Relaxed structures from a DFT study of an N vacancy near the interface of Si3N4 on Si(001)

They can include metastable forms and reference structures, such as a clean host or a free molecule. Learned potentials proposed many of the starting structures, and made any amorphous part.

A periodic cell (H18N71Si163, charge -1), relaxed in r2SCAN:
252
Lattice="11.5491 0 0 0 11.5491 0 0.5542 0.4135 28.1478" pbc="T T T"
N 6.854 3.566 0.02
N 11.435 5.062 0.018
Si 6.578 8.993 0.046
N 6.573 10.681 0.13
H 0.09 6.045 0.155
N 4.018 3.919 0.421
N 4.157 0.331 0.537
Si 9.723 0.489 0.781
Si 9.979 4.568 0.947
Si 9.736 8.506 0.962
Si 2.452 3.487 1.102
Si 2.555 0.027 1.2
Si 5.616 3.828 1.188
Si 2.818 7.755 1.311
Si 5.635 11.468 1.384
Si 5.213 7.873 1.54
Si 9.982 2.39 2.21
Si 2.126 5.689 2.325
Si 9.79 6.402 2.349
Si 5.872 5.835 2.49
Si 2.169 9.679 2.545
Si 9.636 10.236 2.479
Si 5.988 1.956 2.566
Si 2.254 1.843 2.684
Si 5.699 9.726 2.912
Si 8.036 2.184 3.713
Si 0.188 6.072 3.695
Si 7.877 6.058 3.743
Si 0.199 2.159 3.792
Si 0.105 9.905 3.758
Si 3.961 5.79 3.88
Si 7.815 9.87 3.935
Si 4.135 1.952 4.039
Si 3.829 9.756 4.21
Si 0.178 4.122 5.11
Si 7.925 4.095 5.11
Si 0.167 7.941 5.137
Si 0.163 0.234 5.198
Si 7.888 0.285 5.218
Si 7.846 7.897 5.219
Si 4.038 3.943 5.296
Si 3.941 7.718 5.311
Si 3.993 0.142 5.484
Si 9.82 4.066 6.518
Si 9.8 7.868 6.545
Si 9.8 0.185 6.6
Si 2.057 4.036 6.567
Si 6.013 4.036 6.558
Si 5.927 7.843 6.592
Si 2.016 7.853 6.616
Si 2.008 0.207 6.694
Si 6.003 0.192 6.678
Si 9.8 2.153 7.922
Si 9.802 5.955 7.939
Si 5.968 2.147 7.982
Si 2.03 2.156 7.993
Si 2.046 5.935 7.965
Si 5.959 5.934 7.96
Si 2.059 9.77 7.983
Si 5.964 9.759 7.974
Si 9.794 9.771 7.955
Si 4 2.146 9.303
Si 7.897 2.139 9.328
Si 4.001 5.949 9.293
Si 7.876 5.941 9.322
Si 11.7 5.926 9.345
Si 4.012 9.767 9.313
Si 11.676 2.145 9.356
Si 7.873 9.735 9.351
Si 11.705 9.741 9.36
Si 4.005 0.175 10.609
Si 7.878 0.174 10.627
Si 11.702 0.17 10.64
Si 3.99 4.058 10.69
Si 7.869 4.053 10.729
Si 4.005 7.836 10.71
Si 11.704 4.05 10.754
Si 7.859 7.81 10.753
Si 11.714 7.809 10.757
Si 5.931 0.201 11.949
Si 2.091 0.188 11.975
Si 9.79 11.658 11.993
Si 9.787 4.045 12.109
Si 2.103 4.058 12.109
Si 5.9 4.061 12.061
Si 2.107 7.812 12.133
Si 5.904 7.81 12.118
Si 9.785 7.764 12.124
Si 9.798 2.039 13.308
Si 5.863 2.103 13.343
Si 2.057 9.834 13.346
Si 5.953 9.845 13.309
Si 2.139 2.084 13.378
Si 9.787 9.736 13.376
Si 2.131 5.905 13.614
Si 5.865 5.887 13.577
Si 9.791 5.889 13.609
Si 7.833 1.992 14.562
Si 11.731 1.995 14.634
Si 4.017 9.984 14.608
Si 7.852 9.714 14.696
Si 11.699 9.732 14.742
Si 4.01 2.16 14.837
Si 7.797 5.808 14.932
Si 11.755 5.879 15.004
Si 4.008 5.894 15.138
Si 4.086 8.179 16.006
Si 7.837 11.687 15.959
Si 11.651 11.68 16.044
Si 7.828 3.712 16.111
Si 11.72 3.758 16.15
Si 7.765 7.831 16.147
Si 4.001 0.237 16.167
Si 11.84 7.917 16.271
Si 3.977 3.777 16.621
H 9.628 9.711 17.152
Si 9.691 0.649 17.292
Si 9.772 3.137 17.299
Si 9.739 8.219 17.318
Si 6.018 11.656 17.435
Si 5.895 8.461 17.467
Si 2.337 8.573 17.47
Si 1.987 11.715 17.454
Si 6.139 3.219 17.711
Si 1.803 3.283 17.818
N 6.068 10.064 18.201
N 2.113 10.161 18.302
N 6.254 1.527 18.483
N 1.601 1.577 18.522
H 6.32 6.465 18.649
N 5.624 7.209 18.629
N 2.739 7.308 18.601
N 9.773 3.998 18.866
H 6.817 10.026 18.907
N 6.618 4.33 18.988
N 1.359 4.488 19.043
H 11.604 6.975 19.11
Si 4.185 6.762 19.448
N 11.143 9.799 19.441
Si 9.934 11.067 19.376
N 3.996 5.037 19.638
Si 9.828 8.639 19.612
Si 8.202 4.079 19.696
Si 1.402 7.138 19.696
Si 11.307 4.217 19.753
Si 1.246 10.031 19.836
Si 0.717 1.28 20.07
N 8.742 10.005 20.052
Si 6.385 1.704 20.24
N 10.618 0.746 20.288
Si 5.387 4.341 20.378
H 9.997 1.532 20.453
Si 2.498 4.685 20.492
N 11.895 2.833 20.62
N 1.641 8.612 20.606
N 7.776 2.644 20.651
N 5.061 2.705 20.727
N 1.557 11.449 20.83
H 4.003 10.139 20.928
N 1.944 6.225 21.02
N 9.312 7.747 21.009
H 6.145 8.774 20.963
N 8.415 5.062 21.084
N 4.325 7.409 21.102
N 10.972 5.068 21.255
N 5.983 0.566 21.51
Si 2.723 7.701 21.585
Si 8.364 9.22 21.575
Si 9.599 6.137 21.69
N 6.655 9.322 21.654
N 5.818 5.055 21.785
N 4.001 10.385 21.919
Si 11.173 3.467 22.015
Si 8.184 3.661 22.034
Si 4.867 1.777 22.152
Si 2.651 11.446 22.223
N 3.152 1.546 22.312
Si 5.215 6.477 22.34
Si 5.713 10.593 22.292
N 9.7 2.824 22.389
H 11.611 8.752 22.427
Si 2.436 3.122 22.559
H 11.026 11.563 22.783
H 6.218 7.387 22.884
N 11.332 8.001 23.047
N 0.797 3.032 23.146
N 2.474 8.123 23.143
N 8.975 9.551 23.212
N 9.319 6.419 23.435
N 5.452 2.006 23.784
N 7.967 3.841 23.774
Si 9.837 8.097 23.816
N 2.109 10.855 23.822
N 10.897 11.536 23.795
N 8.224 0.955 23.854
Si 9.077 2.446 23.912
N 4.352 6.141 23.911
Si 1.14 7.455 23.904
N 3.203 3.643 24.026
N 1.439 5.815 23.978
N 6.067 10.813 24.013
Si 9.232 11.096 24.162
Si 6.595 0.882 24.434
H 0.715 5.249 24.413
Si 2.681 9.276 24.355
Si 2.957 5.281 24.547
Si 8.425 5.348 24.519
H 4.38 7.883 24.491
Si 11.976 2.765 24.77
N 4.281 8.849 24.821
Si 0.805 11.566 24.752
Si 4.458 2.856 24.922
Si 5.554 5.695 25.035
N 7.119 6.324 25.003
N 10.278 2.522 25.062
N 1.399 8.437 25.329
Si 5.559 9.802 25.324
N 1.304 1.53 25.483
N 10.098 8.424 25.549
N 5.237 4.16 25.71
N 11.965 4.128 25.804
N 8.808 10.858 25.847
N 9.159 4.899 26.049
N 11.896 10.746 26.132
N 6.594 1.064 26.177
N 3.91 1.822 26.227
Si 10.352 3.736 26.238
Si 11.663 9.063 26.245
N 2.855 5.299 26.336
N 6.986 8.861 26.33
Si 8.823 9.249 26.354
Si 6.799 7.085 26.531
N 4.776 10.672 26.537
N 5.234 6.504 26.642
Si 2.306 1.769 26.888
Si 8.009 0.423 27.018
Si 5.032 0.746 26.953
Si 1.445 4.62 27.048
Si 4.444 5.038 27.014
H 4.023 10.162 26.978
H 10.408 3.275 27.627
Si 8.613 5.097 27.702
N 7.842 6.608 27.771
Si 12.012 11.11 27.804
N 9.05 1.366 27.881
N 2.036 3.229 27.89
H 2.993 8.341 28.027
N 11.62 9.283 28.019
N 2.05 11.934 27.955
H 7.726 3.007 28.089
H 8.443 7.334 28.144
N 8.862 9.048 28.07

A periodic cell (H18N71Si163, net moment 1 μB), relaxed in r2SCAN:
252
Lattice="11.5491 0 0 0 11.5491 0 0.5542 0.4135 28.1478" pbc="T T T"
N 6.859 3.55 0.013
N 11.437 5.07 -0.001
Si 6.582 8.975 0.054
N 6.589 10.664 0.136
H 0.105 6.047 0.16
N 4.031 3.942 0.402
N 4.173 0.318 0.545
Si 9.736 0.484 0.791
Si 9.984 4.568 0.933
Si 9.738 8.493 0.967
Si 2.467 3.503 1.097
Si 2.568 0.026 1.211
Si 5.625 3.826 1.184
Si 2.819 7.758 1.309
Si 5.651 11.457 1.394
Si 5.213 7.861 1.539
Si 9.991 2.393 2.208
Si 2.13 5.695 2.322
Si 9.792 6.396 2.345
Si 5.88 5.828 2.491
Si 2.174 9.679 2.549
Si 9.637 10.231 2.477
Si 5.994 1.954 2.565
Si 2.268 1.853 2.677
Si 5.706 9.714 2.915
Si 8.042 2.188 3.71
Si 0.192 6.071 3.691
Si 7.883 6.059 3.743
Si 0.21 2.165 3.786
Si 0.108 9.906 3.755
Si 3.965 5.789 3.877
Si 7.821 9.87 3.937
Si 4.143 1.954 4.039
Si 3.835 9.754 4.212
Si 0.182 4.125 5.108
Si 7.929 4.097 5.109
Si 0.168 7.943 5.132
Si 0.167 0.238 5.191
Si 7.891 0.289 5.214
Si 7.851 7.898 5.219
Si 4.042 3.945 5.295
Si 3.944 7.716 5.311
Si 3.997 0.143 5.481
Si 9.824 4.07 6.515
Si 9.804 7.871 6.544
Si 9.804 0.191 6.594
Si 2.059 4.041 6.565
Si 6.017 4.04 6.555
Si 5.93 7.845 6.589
Si 2.016 7.856 6.612
Si 2.01 0.211 6.689
Si 6.007 0.197 6.674
Si 9.802 2.158 7.917
Si 9.804 5.959 7.936
Si 9.796 9.778 7.949
Si 2.03 2.16 7.988
Si 5.969 2.152 7.977
Si 2.044 5.94 7.963
Si 5.961 5.938 7.957
Si 2.059 9.775 7.978
Si 5.966 9.763 7.968
Si 7.898 2.146 9.321
Si 3.999 2.152 9.295
Si 7.878 5.947 9.317
Si 11.699 5.934 9.344
Si 4.001 5.957 9.287
Si 7.875 9.743 9.345
Si 4.013 9.774 9.306
Si 11.675 2.152 9.352
Si 11.705 9.75 9.357
Si 4.005 0.182 10.601
Si 7.877 0.182 10.62
Si 11.7 0.179 10.637
Si 3.987 4.065 10.681
Si 7.868 4.059 10.723
Si 4.004 7.844 10.702
Si 7.859 7.817 10.745
Si 11.701 4.057 10.75
Si 11.709 7.819 10.755
Si 5.93 0.212 11.941
Si 2.091 0.198 11.967
Si 5.897 4.071 12.05
Si 9.786 11.67 11.989
Si 2.102 4.067 12.102
Si 9.783 4.054 12.105
Si 2.105 7.824 12.124
Si 5.904 7.82 12.108
Si 9.778 7.777 12.123
Si 5.864 2.116 13.334
Si 9.796 2.05 13.305
Si 2.05 9.844 13.338
Si 5.949 9.855 13.297
Si 2.141 2.093 13.37
Si 9.773 9.751 13.375
Si 2.127 5.918 13.602
Si 5.864 5.896 13.564
Si 9.785 5.898 13.604
Si 7.829 2.012 14.56
Si 11.733 1.997 14.625
Si 4.013 9.996 14.592
Si 7.835 9.738 14.699
Si 11.689 9.742 14.73
Si 4.013 2.171 14.829
Si 7.789 5.823 14.927
Si 11.752 5.887 14.991
Si 4.007 5.915 15.12
Si 4.073 8.195 15.995
Si 7.81 11.716 15.963
Si 11.641 11.683 16.039
Si 7.837 3.731 16.115
Si 11.74 3.765 16.133
Si 7.739 7.848 16.139
Si 3.994 0.244 16.154
Si 11.818 7.924 16.254
Si 3.986 3.804 16.598
H 9.601 9.719 17.154
Si 9.675 0.654 17.282
Si 9.796 3.139 17.277
Si 9.716 8.225 17.301
Si 2.31 8.575 17.444
Si 1.987 11.71 17.433
Si 5.989 11.696 17.447
Si 5.875 8.498 17.459
Si 6.137 3.249 17.712
Si 1.827 3.281 17.801
N 6.065 10.099 18.205
N 2.105 10.157 18.29
N 1.63 1.575 18.505
N 6.184 1.578 18.517
N 2.709 7.303 18.577
N 5.603 7.264 18.647
H 6.326 6.553 18.703
N 9.827 4.006 18.852
H 6.857 10.057 18.862
N 6.67 4.356 19.006
N 1.396 4.481 19.044
H 11.569 6.911 19.061
Si 4.154 6.823 19.445
N 11.118 9.798 19.399
Si 9.916 11.061 19.355
Si 1.362 7.107 19.65
Si 9.817 8.624 19.596
Si 8.267 4.048 19.663
N 4.022 5.09 19.72
Si 11.35 4.196 19.75
Si 1.216 10.027 19.807
Si 0.743 1.26 20.039
N 8.738 9.988 20.07
N 10.64 0.743 20.235
Si 6.425 1.744 20.259
H 10.022 1.535 20.382
Si 5.47 4.468 20.351
Si 2.504 4.69 20.505
N 7.908 2.57 20.576
N 11.948 2.811 20.611
N 1.534 8.588 20.574
H 6.232 8.929 20.808
N 1.565 11.432 20.815
N 5.261 2.884 20.92
N 1.904 6.22 21
N 9.318 7.706 20.998
H 3.999 10.044 20.961
N 8.48 4.971 21.113
N 4.209 7.533 21.069
N 11.002 5.016 21.271
N 5.986 0.585 21.493
N 5.966 5.565 21.555
Si 2.606 7.718 21.564
Si 8.381 9.193 21.588
H 6.974 5.572 21.671
Si 9.659 6.111 21.703
N 6.655 9.278 21.669
N 4.019 10.388 21.921
Si 11.243 3.414 22.016
Si 8.379 3.5 21.985
Si 4.92 1.799 22.196
Si 2.672 11.451 22.199
N 3.203 1.553 22.255
Si 5.724 10.594 22.287
N 9.815 2.673 22.405
Si 5.136 6.815 22.359
H 11.6 8.738 22.445
Si 2.475 3.113 22.55
H 11.037 11.544 22.788
N 11.33 7.967 23.045
N 2.457 8.128 23.134
N 0.851 3.007 23.156
N 8.98 9.513 23.223
N 9.341 6.382 23.429
N 8.031 3.784 23.692
N 5.476 1.984 23.823
N 4.36 6.111 23.84
Si 9.844 8.067 23.833
N 2.123 10.869 23.806
N 10.909 11.504 23.8
N 8.24 0.917 23.857
Si 9.125 2.379 23.932
Si 1.14 7.445 23.918
N 3.244 3.63 24.013
N 1.446 5.803 23.963
N 6.082 10.797 24.005
Si 9.249 11.059 24.174
Si 2.675 9.288 24.343
H 0.727 5.24 24.414
Si 6.617 0.855 24.458
Si 2.96 5.265 24.532
Si 8.439 5.297 24.488
H 4.35 7.875 24.571
Si 12.011 2.755 24.78
N 4.269 8.857 24.824
Si 0.821 11.562 24.757
Si 4.475 2.84 24.945
N 7.126 6.304 24.921
Si 5.558 5.687 24.987
N 10.316 2.49 25.076
N 1.403 8.438 25.325
Si 5.569 9.791 25.323
N 1.335 1.521 25.489
N 10.109 8.405 25.555
N 5.254 4.165 25.689
N 11.976 4.129 25.795
N 8.828 10.839 25.856
N 9.145 4.845 26.021
N 11.917 10.741 26.136
N 6.616 1.046 26.189
N 3.931 1.821 26.248
Si 10.368 3.716 26.241
N 2.868 5.297 26.314
N 6.995 8.848 26.303
Si 11.672 9.06 26.256
Si 8.831 9.23 26.36
Si 6.815 7.076 26.471
N 4.791 10.668 26.533
N 5.242 6.515 26.572
Si 2.323 1.766 26.905
Si 8.03 0.406 27.034
Si 5.051 0.735 26.969
Si 1.456 4.624 27.043
Si 4.461 5.051 26.993
H 4.031 10.162 26.967
H 10.435 3.265 27.63
Si 8.614 5.076 27.682
N 7.849 6.589 27.706
Si 12.024 11.108 27.813
N 9.069 1.361 27.878
N 2.05 3.237 27.884
H 2.999 8.345 28.022
N 11.62 9.279 28.021
N 2.064 11.932 27.963
H 7.738 2.992 28.101
H 8.432 7.317 28.105
N 8.862 9.02 28.069

A periodic cell (H18N71Si163, net moment 1 μB), relaxed in r2SCAN:
252
Lattice="11.5491 0 0 0 11.5491 0 0.5542 0.4135 28.1478" pbc="T T T"
N 6.853 3.558 0.014
N 11.428 5.062 0.021
Si 6.579 8.98 0.054
N 6.576 10.668 0.13
H 0.101 6.037 0.181
N 4.029 3.929 0.418
N 4.163 0.311 0.541
Si 9.725 0.485 0.788
Si 9.97 4.567 0.949
Si 9.737 8.496 0.968
Si 2.464 3.491 1.11
Si 2.559 0.02 1.211
Si 5.625 3.824 1.194
Si 2.817 7.755 1.312
Si 5.641 11.458 1.392
Si 5.212 7.862 1.54
Si 9.982 2.389 2.212
Si 2.127 5.691 2.327
Si 9.786 6.4 2.353
Si 5.877 5.83 2.495
Si 9.634 10.232 2.478
Si 5.991 1.949 2.569
Si 2.168 9.675 2.551
Si 2.261 1.843 2.686
Si 5.702 9.716 2.915
Si 8.037 2.184 3.716
Si 0.188 6.07 3.695
Si 7.877 6.06 3.749
Si 0.203 2.162 3.79
Si 0.103 9.905 3.758
Si 3.962 5.788 3.881
Si 7.817 9.87 3.938
Si 4.139 1.951 4.044
Si 3.831 9.753 4.213
Si 0.177 4.123 5.11
Si 7.924 4.096 5.112
Si 0.164 7.942 5.135
Si 0.162 0.236 5.195
Si 7.887 0.286 5.219
Si 7.846 7.899 5.224
Si 4.038 3.943 5.298
Si 3.94 7.717 5.313
Si 3.994 0.141 5.486
Si 9.819 4.069 6.518
Si 9.799 7.871 6.547
Si 9.8 0.189 6.599
Si 2.055 4.04 6.566
Si 6.012 4.04 6.559
Si 5.925 7.846 6.593
Si 2.013 7.856 6.615
Si 2.006 0.21 6.691
Si 6.002 0.195 6.679
Si 9.797 2.157 7.919
Si 9.799 5.958 7.938
Si 2.026 2.159 7.99
Si 5.964 2.152 7.981
Si 2.041 5.939 7.964
Si 5.956 5.938 7.96
Si 2.055 9.774 7.98
Si 5.961 9.763 7.973
Si 9.792 9.776 7.953
Si 7.894 2.146 9.323
Si 3.994 2.152 9.299
Si 7.873 5.947 9.319
Si 11.696 5.933 9.345
Si 3.995 5.956 9.29
Si 7.871 9.742 9.348
Si 4.008 9.774 9.31
Si 11.671 2.152 9.353
Si 11.701 9.748 9.359
Si 3.999 0.183 10.604
Si 7.874 0.183 10.622
Si 11.697 0.178 10.637
Si 3.981 4.066 10.685
Si 7.863 4.06 10.724
Si 3.998 7.844 10.705
Si 7.855 7.817 10.748
Si 11.697 4.057 10.751
Si 11.707 7.817 10.755
Si 5.926 0.213 11.941
Si 2.086 0.198 11.97
Si 9.784 11.67 11.988
Si 2.095 4.068 12.106
Si 5.893 4.071 12.052
Si 9.779 4.056 12.104
Si 2.1 7.823 12.129
Si 5.899 7.82 12.11
Si 9.776 7.775 12.122
Si 5.859 2.117 13.335
Si 9.794 2.051 13.303
Si 2.045 9.845 13.341
Si 5.945 9.857 13.297
Si 2.133 2.093 13.374
Si 9.773 9.749 13.372
Si 2.12 5.918 13.609
Si 5.858 5.897 13.566
Si 9.782 5.899 13.604
Si 7.828 2.006 14.554
Si 11.725 2.006 14.631
Si 4.01 10 14.594
Si 7.835 9.732 14.692
Si 11.683 9.748 14.735
Si 4.007 2.173 14.829
Si 7.786 5.824 14.925
Si 11.744 5.891 14.998
Si 4.003 5.912 15.125
Si 4.069 8.197 15.993
Si 7.813 11.707 15.955
Si 11.628 11.692 16.042
Si 7.845 3.727 16.103
Si 11.737 3.772 16.145
Si 7.738 7.847 16.138
Si 3.988 0.249 16.156
Si 11.808 7.932 16.261
Si 3.982 3.798 16.605
H 9.587 9.729 17.155
Si 9.663 0.656 17.293
Si 9.792 3.141 17.286
Si 9.705 8.237 17.311
Si 2.305 8.59 17.439
Si 1.973 11.729 17.432
Si 5.993 11.679 17.434
Si 5.872 8.494 17.457
Si 6.149 3.226 17.688
Si 1.82 3.299 17.821
N 6.044 10.091 18.206
N 2.082 10.172 18.282
N 1.611 1.587 18.511
N 6.22 1.554 18.499
N 2.714 7.314 18.569
N 5.608 7.258 18.649
H 6.314 6.527 18.668
N 9.816 4.005 18.861
H 6.793 10.043 18.91
N 6.669 4.342 18.984
H 11.562 6.94 19.028
N 1.394 4.499 19.06
Si 4.152 6.81 19.422
N 11.087 9.816 19.419
Si 9.883 11.078 19.383
Si 1.353 7.115 19.629
Si 9.786 8.643 19.609
Si 8.26 4.053 19.674
N 4.028 5.071 19.672
Si 11.349 4.212 19.756
Si 1.193 10.049 19.796
Si 0.722 1.275 20.046
N 8.701 10.003 20.099
Si 6.418 1.705 20.247
N 10.616 0.758 20.257
Si 5.464 4.379 20.299
H 10.006 1.553 20.415
N 1.54 8.61 20.543
N 7.859 2.597 20.606
N 11.927 2.822 20.618
Si 2.524 4.714 20.562
N 5.183 2.799 20.835
N 1.547 11.445 20.814
H 4.02 10.2 20.882
N 1.876 6.251 20.989
N 9.296 7.717 21.005
N 8.45 5.006 21.106
N 4.233 7.454 21.102
H 6.099 8.647 21.077
N 10.987 5.034 21.274
N 5.984 0.547 21.489
Si 2.607 7.763 21.538
Si 8.343 9.18 21.605
N 5.923 5.341 21.654
H 6.849 5.748 21.662
Si 9.642 6.122 21.701
N 6.62 9.194 21.764
N 3.995 10.384 21.887
Si 11.222 3.434 22.02
Si 8.33 3.547 22.003
Si 4.898 1.768 22.173
Si 4.522 6.1 22.194
Si 2.651 11.451 22.2
N 3.179 1.553 22.276
Si 5.705 10.558 22.297
N 9.781 2.72 22.405
H 11.592 8.749 22.444
Si 2.459 3.124 22.564
H 11.03 11.558 22.786
N 11.324 7.977 23.042
N 2.447 8.133 23.119
N 0.83 3.022 23.164
N 8.976 9.527 23.227
N 9.333 6.396 23.431
N 8.008 3.805 23.716
N 5.466 1.997 23.799
Si 9.838 8.081 23.832
N 2.117 10.862 23.805
N 10.904 11.519 23.798
N 8.231 0.931 23.857
Si 9.108 2.401 23.931
N 4.339 6.128 23.918
Si 1.135 7.452 23.909
N 3.221 3.634 24.04
N 1.438 5.81 23.985
N 6.065 10.813 24.008
Si 9.243 11.072 24.172
Si 2.68 9.282 24.339
Si 6.606 0.867 24.447
H 0.7 5.25 24.406
H 4.401 7.905 24.414
Si 8.432 5.319 24.495
Si 2.927 5.254 24.595
Si 11.996 2.757 24.787
N 4.289 8.852 24.775
Si 0.816 11.562 24.754
Si 4.468 2.837 24.943
N 7.118 6.33 24.92
Si 5.568 5.685 25.017
N 10.3 2.503 25.078
N 1.408 8.438 25.322
Si 5.563 9.796 25.318
N 1.323 1.521 25.49
N 10.108 8.412 25.555
N 5.249 4.158 25.699
N 11.972 4.125 25.812
N 8.822 10.849 25.854
N 9.141 4.866 26.029
N 11.912 10.739 26.133
N 6.6 1.046 26.182
N 3.922 1.813 26.243
Si 10.356 3.726 26.245
N 6.991 8.858 26.307
Si 11.674 9.059 26.255
N 2.86 5.296 26.356
Si 8.832 9.241 26.36
Si 6.812 7.09 26.482
N 4.767 10.656 26.526
N 5.247 6.504 26.594
Si 2.315 1.76 26.905
Si 8.017 0.412 27.029
Si 5.037 0.724 26.964
Si 4.462 5.041 27.014
H 4.029 10.139 26.985
Si 1.443 4.612 27.07
H 10.408 3.27 27.634
Si 8.609 5.086 27.69
N 7.847 6.601 27.715
Si 12.016 11.107 27.81
N 9.055 1.364 27.881
N 2.046 3.223 27.896
H 2.996 8.341 28.026
N 11.619 9.279 28.02
N 2.056 11.927 27.963
H 7.733 3 28.097
H 8.438 7.327 28.105
N 8.861 9.03 28.07
